Relaxed structures: P21/c Pb2O3(10-1) on F-43m InP(110)

1 cell of Pb2O3(10-1) on 2 of InP(110), with [010] along [001]; the film is strained by +4.0% and −2.0% in the plane and −0.3% along its normal. The learned potential PET-MAD placed the film on the substrate, for up to three pairs of terminations. DFT then relaxed up to 6 Å on each side of the interface, with the rest of the substrate held and the rest of the film rigid, and the same atoms of each slab alone.

The interface (22 In, 42 O, 22 P and 28 Pb atoms), relaxed in r2SCAN+rVV10:
114
Lattice="0 5.886 0 -8.3241 0 0 0 0 57.6" pbc="T T F"
P -6.245 4.235 6.839
P -2.083 4.235 6.839
In -4.165 5.468 7.5
In -0.003 5.468 7.5
In -6.24 2.93 9.059
In -2.079 2.93 9.059
P -8.322 1.466 9.159
P -4.16 1.466 9.159
P -6.242 4.383 11.193
P -2.08 4.383 11.193
In -8.322 5.865 11.253
In -4.16 5.865 11.253
P -4.162 1.472 13.299
P 0 1.472 13.299
In -6.243 2.943 13.299
In -2.081 2.943 13.299
In -4.162 0 15.38
In 0 0 15.38
P -6.243 4.415 15.38
P -2.081 4.415 15.38
P -4.162 1.472 17.461
P 0 1.472 17.461
In -6.243 2.943 17.461
In -2.081 2.943 17.461
In -4.162 0 19.542
In 0 0 19.542
P -6.243 4.415 19.542
P -2.081 4.415 19.542
P -4.162 1.472 21.623
P 0 1.472 21.623
In -6.243 2.943 21.623
In -2.081 2.943 21.623
In -0.011 0 23.703
P -6.256 4.422 23.69
P -2.083 4.399 23.725
In -4.166 5.872 23.695
P -8.303 1.42 25.816
P -4.201 1.5 25.759
In -2.06 2.892 25.798
In -6.277 2.979 25.779
In -4.219 5.788 27.701
In -0.048 0.004 27.947
P -2.144 4.381 27.87
P -6.309 4.316 27.979
O -6.182 3.287 29.141
O -2.371 3.597 29.22
O -0.208 1.141 29.651
Pb -2.455 1.275 30.356
Pb -6.534 1.297 30.793
Pb -0.505 4.175 30.913
Pb -4.379 4.394 30.988
O -4.207 2.296 31.497
O -2.353 5.23 31.669
O -1.382 2.394 32.009
O -7.874 5.641 32.528
O -6.845 2.572 32.736
O -4.97 5.186 33.173
Pb -0.259 1.539 33.644
Pb -4.456 1.537 33.713
Pb -2.461 4.428 34.021
Pb -6.8 4.458 34.024
O -2.05 0.772 34.503
O -0.319 3.504 34.749
O -7.29 0.464 35.135
O -5.836 3.402 35.714
O -4.486 0.572 36.129
O -2.857 3.765 36.367
Pb -6.322 1.502 36.837
Pb -2.386 1.539 36.812
Pb -4.633 4.509 37.219
Pb -0.247 4.476 37.252
O -8.095 2.25 37.695
O -6.468 5.438 37.929
O -5.114 2.604 38.337
O -3.668 5.544 38.927
O -2.309 2.506 39.311
O -0.644 5.199 39.571
Pb -0.188 1.546 40.007
Pb -4.132 1.566 40.037
Pb -2.43 4.447 40.413
Pb -6.375 4.466 40.443
O -5.916 0.81 40.882
O -4.249 3.504 41.141
O -2.896 0.464 41.526
O -1.442 3.402 42.106
O -0.091 0.572 42.52
O -6.787 3.765 42.759
Pb -6.316 1.539 43.204
Pb -1.928 1.502 43.229
Pb -4.177 4.476 43.643
Pb -0.238 4.509 43.61
O -3.701 2.25 44.087
O -2.073 5.438 44.32
O -0.72 2.604 44.728
O -7.598 5.544 45.318
O -6.239 2.506 45.703
O -4.542 5.188 45.887
Pb -4.139 1.547 46.397
Pb -8.032 1.59 46.474
Pb -6.309 4.459 46.749
Pb -1.951 4.561 46.863
O -1.428 0.866 47.44
O -8.137 3.608 47.573
O -6.669 0.461 47.833
O -5.292 3.221 48.277
O -3.896 0.294 48.823
O -2.209 3.675 49.205
Pb -5.775 1.309 49.666
Pb -2.025 1.419 49.748
Pb -4.187 4.24 49.788
Pb -8.043 4.216 49.893
O -7.599 2.119 50.25
O -5.901 5.218 50.57
O -4.213 2.339 50.753

The strained slab of P21/c Pb2O3(10-1) alone (42 O and 28 Pb atoms), relaxed in r2SCAN+rVV10:
70
Lattice="0 5.886 0 -8.3241 0 0 0 0 34.56" pbc="T T F"
O -2.371 3.654 6.77
O -0.708 0.794 6.945
O -7.34 3.869 7.276
Pb -6.895 1.78 7.619
Pb -2.412 1.759 7.746
Pb -4.55 4.566 7.756
Pb -0.824 4.698 7.856
O -4.372 2.349 8.332
O -2.702 5.694 8.692
O -1.286 2.759 9.241
O -8.251 5.536 9.685
O -6.785 2.384 9.942
O -5.176 5.152 10.067
Pb -4.653 1.445 10.65
Pb -0.286 1.538 10.776
Pb -6.885 4.407 11.028
Pb -2.456 4.449 11.122
O -2.046 0.793 11.63
O -0.352 3.496 11.806
O -7.323 0.456 12.192
O -5.869 3.394 12.772
O -4.518 0.564 13.186
O -2.89 3.757 13.425
Pb -6.355 1.494 13.895
Pb -2.419 1.531 13.87
Pb -4.665 4.501 14.276
Pb -0.28 4.468 14.309
O -8.128 2.242 14.752
O -6.5 5.43 14.986
O -5.147 2.596 15.394
O -3.701 5.536 15.984
O -2.342 2.498 16.369
O -0.677 5.191 16.628
Pb -0.221 1.538 17.064
Pb -4.165 1.558 17.094
Pb -2.463 4.439 17.471
Pb -6.408 4.458 17.5
O -5.949 0.802 17.939
O -4.282 3.496 18.198
O -2.929 0.456 18.583
O -1.475 3.394 19.163
O -0.124 0.564 19.577
O -6.819 3.757 19.816
Pb -6.349 1.531 20.261
Pb -1.961 1.494 20.286
Pb -4.21 4.468 20.7
Pb -0.271 4.501 20.667
O -3.733 2.242 21.144
O -2.106 5.43 21.377
O -0.752 2.596 21.785
O -7.631 5.536 22.375
O -6.272 2.498 22.76
O -4.575 5.18 22.944
Pb -4.172 1.539 23.454
Pb -8.065 1.582 23.531
Pb -6.342 4.451 23.806
Pb -1.984 4.553 23.921
O -1.461 0.858 24.497
O -8.169 3.6 24.63
O -6.702 0.453 24.89
O -5.325 3.213 25.334
O -3.929 0.286 25.88
O -2.242 3.667 26.262
Pb -5.808 1.301 26.723
Pb -2.058 1.411 26.805
Pb -4.22 4.232 26.846
Pb -8.076 4.208 26.95
O -7.632 2.111 27.308
O -5.934 5.21 27.627
O -4.246 2.331 27.81
